Relaxed structures: P-3m1 CaMg2As2(0001) on Cmcm BaZnOS(001)

6 cells of CaMg2As2(0001) on 4 of BaZnOS(001), with [1-100] along [100]; the film is strained by +4.7% and −1.3% in the plane and −0.8% along its normal. The learned potential PET-MAD placed the film on the substrate, for up to three pairs of terminations. DFT then relaxed up to 6 Å on each side of the interface, with the rest of the substrate held and the rest of the film rigid, and the same atoms of each slab alone.

The interface (36 As, 24 Ba, 18 Ca, 36 Mg, 24 O, 24 S and 24 Zn atoms), relaxed in r2SCAN+rVV10:
186
Lattice="7.8639 0 0 0 12.8377 0 0 0 53.76" pbc="T T F"
S 1.962 10.242 6.981
S 5.894 10.242 6.981
Ba 3.93 7.707 7.572
Ba 7.862 7.707 7.572
Zn 3.927 11.32 7.552
Zn 7.859 11.32 7.552
O 1.961 6.512 8.704
O 5.893 6.512 8.704
O 3.93 12.434 9.03
O 7.862 12.434 9.03
Zn 0 1.182 10.168
Zn 3.932 1.182 10.168
S 1.967 2.44 10.198
S 5.899 2.44 10.198
Ba 0.005 4.923 10.326
Ba 3.937 4.923 10.326
Zn 1.964 7.624 10.329
Zn 5.896 7.624 10.329
S 3.929 8.87 10.363
S 7.861 8.87 10.363
Ba 1.965 11.466 10.392
Ba 5.897 11.466 10.392
O 1.961 6.348 11.807
O 5.893 6.348 11.807
O 0 0.075 11.908
O 3.932 0.075 11.908
Ba 1.966 1.371 13.369
Ba 5.898 1.371 13.369
S 0 3.935 13.369
S 3.932 3.935 13.369
Zn 1.966 5.155 13.369
Zn 5.898 5.155 13.369
Ba 0 7.79 13.369
Ba 3.932 7.79 13.369
S 1.966 10.354 13.369
S 5.898 10.354 13.369
Zn 0 11.574 13.369
Zn 3.932 11.574 13.369
O 0 0 14.893
O 3.932 0 14.893
O 1.966 6.419 14.893
O 5.898 6.419 14.893
Zn 0 1.264 16.416
Zn 3.932 1.264 16.416
S 1.966 2.483 16.416
S 5.898 2.483 16.416
Ba 0 5.047 16.416
Ba 3.932 5.047 16.416
Zn 1.966 7.683 16.416
Zn 5.898 7.683 16.416
S 0 8.902 16.416
S 3.932 8.902 16.416
Ba 1.966 11.466 16.416
Ba 5.898 11.466 16.416
O 0 0 17.94
O 3.932 0 17.94
O 1.966 6.419 17.94
O 5.898 6.419 17.94
Ba 1.966 1.371 19.464
Ba 5.898 1.371 19.464
S 0 3.935 19.464
S 3.932 3.935 19.464
Zn 1.966 5.155 19.464
Zn 5.898 5.155 19.464
Ba 0 7.79 19.464
Ba 3.932 7.79 19.464
S 1.966 10.354 19.464
S 5.898 10.354 19.464
Zn 0 11.574 19.464
Zn 3.932 11.574 19.464
O 5.896 6.499 20.93
O 1.969 6.486 20.954
O 3.939 12.781 20.996
O 7.851 12.778 21
S 5.888 2.482 22.442
Zn 3.921 1.227 22.465
Zn 7.848 1.219 22.475
S 1.953 2.447 22.451
Ba 0.053 5.045 22.467
Ba 3.902 5.074 22.468
Ba 1.966 11.367 22.495
Ba 5.894 11.351 22.466
Zn 1.96 7.643 22.681
Zn 5.914 7.602 22.653
S 3.944 8.855 22.72
S 7.86 8.877 22.674
O 5.941 6.034 23.823
O 1.949 6.109 23.883
O 3.886 0.024 24.028
O 7.837 0.017 24.041
Ba 5.841 1.122 25.189
Zn 5.93 4.812 25.201
Ba 1.927 1.163 25.259
S 3.902 3.822 25.531
Zn 2.057 5.541 25.645
S 0.062 3.796 25.688
Mg 3.625 8.797 27.689
Mg 7.447 6.598 27.764
Mg 7.644 2.742 27.923
Mg 3.764 4.351 27.87
Mg 7.536 10.953 27.86
As 2.227 6.57 28.047
Mg 3.666 0.232 28.384
As 2.262 10.919 28.431
As 6.298 0.349 28.488
As 6.19 8.811 28.455
As 2.299 2.355 28.777
As 6.206 4.63 28.912
Ca 0.987 8.813 30.273
Ca 0.943 0.277 30.38
Ca 1.044 4.571 30.401
Ca 4.998 6.728 30.398
Ca 5.021 10.868 30.386
Ca 4.994 2.462 30.464
As 3.69 0.243 32.104
As 3.664 4.573 32.149
As 7.631 6.713 32.133
As 3.66 8.822 32.1
As 7.608 10.951 32.113
As 7.61 2.408 32.162
Mg 6.264 0.27 32.938
Mg 2.332 2.409 32.938
Mg 6.264 4.549 32.938
Mg 2.332 6.689 32.938
Mg 6.264 8.828 32.938
Mg 2.332 10.968 32.938
Mg 3.675 0.269 34.836
Mg 7.607 2.409 34.836
Mg 3.675 4.548 34.836
Mg 7.607 6.688 34.836
Mg 3.675 8.828 34.836
Mg 7.607 10.967 34.836
As 6.259 0.27 35.645
As 2.327 2.409 35.645
As 6.259 4.549 35.645
As 2.327 6.688 35.645
As 6.259 8.828 35.645
As 2.327 10.968 35.645
Ca 1.037 0.27 37.411
Ca 4.969 2.409 37.411
Ca 1.037 4.549 37.411
Ca 4.969 6.689 37.411
Ca 1.037 8.828 37.411
Ca 4.969 10.968 37.411
As 3.679 0.271 39.174
As 7.611 2.41 39.174
As 3.679 4.55 39.174
As 7.611 6.689 39.174
As 3.679 8.829 39.174
As 7.611 10.969 39.174
Mg 6.264 0.27 39.982
Mg 2.332 2.409 39.982
Mg 6.264 4.549 39.982
Mg 2.332 6.689 39.982
Mg 6.264 8.828 39.982
Mg 2.332 10.968 39.982
Mg 3.675 0.269 41.88
Mg 7.607 2.409 41.88
Mg 3.675 4.548 41.88
Mg 7.607 6.688 41.88
Mg 3.675 8.828 41.88
Mg 7.607 10.967 41.88
As 6.263 0.269 42.689
As 2.331 2.408 42.689
As 6.263 4.548 42.689
As 2.331 6.688 42.689
As 6.263 8.827 42.689
As 2.331 10.967 42.689
Ca 1.047 0.27 44.413
Ca 4.979 2.41 44.413
Ca 1.047 4.55 44.413
Ca 4.979 6.689 44.413
Ca 1.047 8.829 44.413
Ca 4.979 10.968 44.413
As 3.728 0.271 46.232
As 7.66 2.41 46.232
As 3.728 4.55 46.232
As 7.66 6.689 46.232
As 3.728 8.829 46.232
As 7.66 10.969 46.232
Mg 6.311 0.271 46.818
Mg 2.379 2.41 46.818
Mg 6.311 4.55 46.818
Mg 2.379 6.689 46.818
Mg 6.311 8.829 46.818
Mg 2.379 10.969 46.818

The strained slab of P-3m1 CaMg2As2(0001) alone (36 As, 18 Ca and 36 Mg atoms), relaxed in r2SCAN+rVV10:
90
Lattice="7.8639 0 0 0 12.8377 0 0 0 32" pbc="T T F"
Mg 3.615 0.286 6.595
Mg 7.546 2.426 6.592
Mg 3.614 4.566 6.593
Mg 7.546 6.705 6.592
Mg 3.614 8.844 6.593
Mg 7.546 10.983 6.592
As 6.198 0.283 7.176
As 2.265 2.424 7.172
As 6.197 4.564 7.174
As 2.265 6.703 7.174
As 6.197 8.843 7.173
As 2.265 10.982 7.173
Ca 1.027 0.281 8.996
Ca 4.962 2.422 8.999
Ca 1.028 4.561 8.995
Ca 4.963 6.701 8.997
Ca 1.031 8.84 8.997
Ca 4.963 10.98 8.999
As 3.674 0.282 10.721
As 7.606 2.422 10.721
As 3.674 4.562 10.721
As 7.606 6.701 10.721
As 3.674 8.841 10.721
As 7.606 10.98 10.721
Mg 6.263 0.283 11.527
Mg 2.331 2.423 11.527
Mg 6.263 4.562 11.527
Mg 2.331 6.702 11.527
Mg 6.263 8.842 11.527
Mg 2.331 10.981 11.527
Mg 3.674 0.282 13.425
Mg 7.606 2.422 13.425
Mg 3.674 4.562 13.425
Mg 7.606 6.701 13.425
Mg 3.674 8.841 13.425
Mg 7.606 10.98 13.425
As 6.258 0.283 14.235
As 2.326 2.422 14.235
As 6.258 4.562 14.235
As 2.326 6.702 14.235
As 6.258 8.841 14.235
As 2.326 10.981 14.235
Ca 1.036 0.283 16.001
Ca 4.968 2.423 16.001
Ca 1.036 4.562 16.001
Ca 4.968 6.702 16.001
Ca 1.036 8.842 16.001
Ca 4.968 10.981 16.001
As 3.678 0.284 17.764
As 7.61 2.423 17.764
As 3.678 4.563 17.764
As 7.61 6.703 17.764
As 3.678 8.842 17.764
As 7.61 10.982 17.764
Mg 6.263 0.283 18.572
Mg 2.331 2.423 18.572
Mg 6.263 4.562 18.572
Mg 2.331 6.702 18.572
Mg 6.263 8.842 18.572
Mg 2.331 10.981 18.572
Mg 3.674 0.282 20.47
Mg 7.606 2.422 20.47
Mg 3.674 4.562 20.47
Mg 7.606 6.701 20.47
Mg 3.674 8.841 20.47
Mg 7.606 10.98 20.47
As 6.262 0.282 21.279
As 2.33 2.422 21.279
As 6.262 4.561 21.279
As 2.33 6.701 21.279
As 6.262 8.841 21.279
As 2.33 10.98 21.279
Ca 1.046 0.284 23.003
Ca 4.978 2.423 23.003
Ca 1.046 4.563 23.003
Ca 4.978 6.702 23.003
Ca 1.046 8.842 23.003
Ca 4.978 10.982 23.003
As 3.727 0.284 24.822
As 7.659 2.423 24.822
As 3.727 4.563 24.822
As 7.659 6.703 24.822
As 3.727 8.842 24.822
As 7.659 10.982 24.822
Mg 6.31 0.284 25.408
Mg 2.378 2.424 25.408
Mg 6.31 4.563 25.408
Mg 2.378 6.703 25.408
Mg 6.31 8.842 25.408
Mg 2.378 10.982 25.408
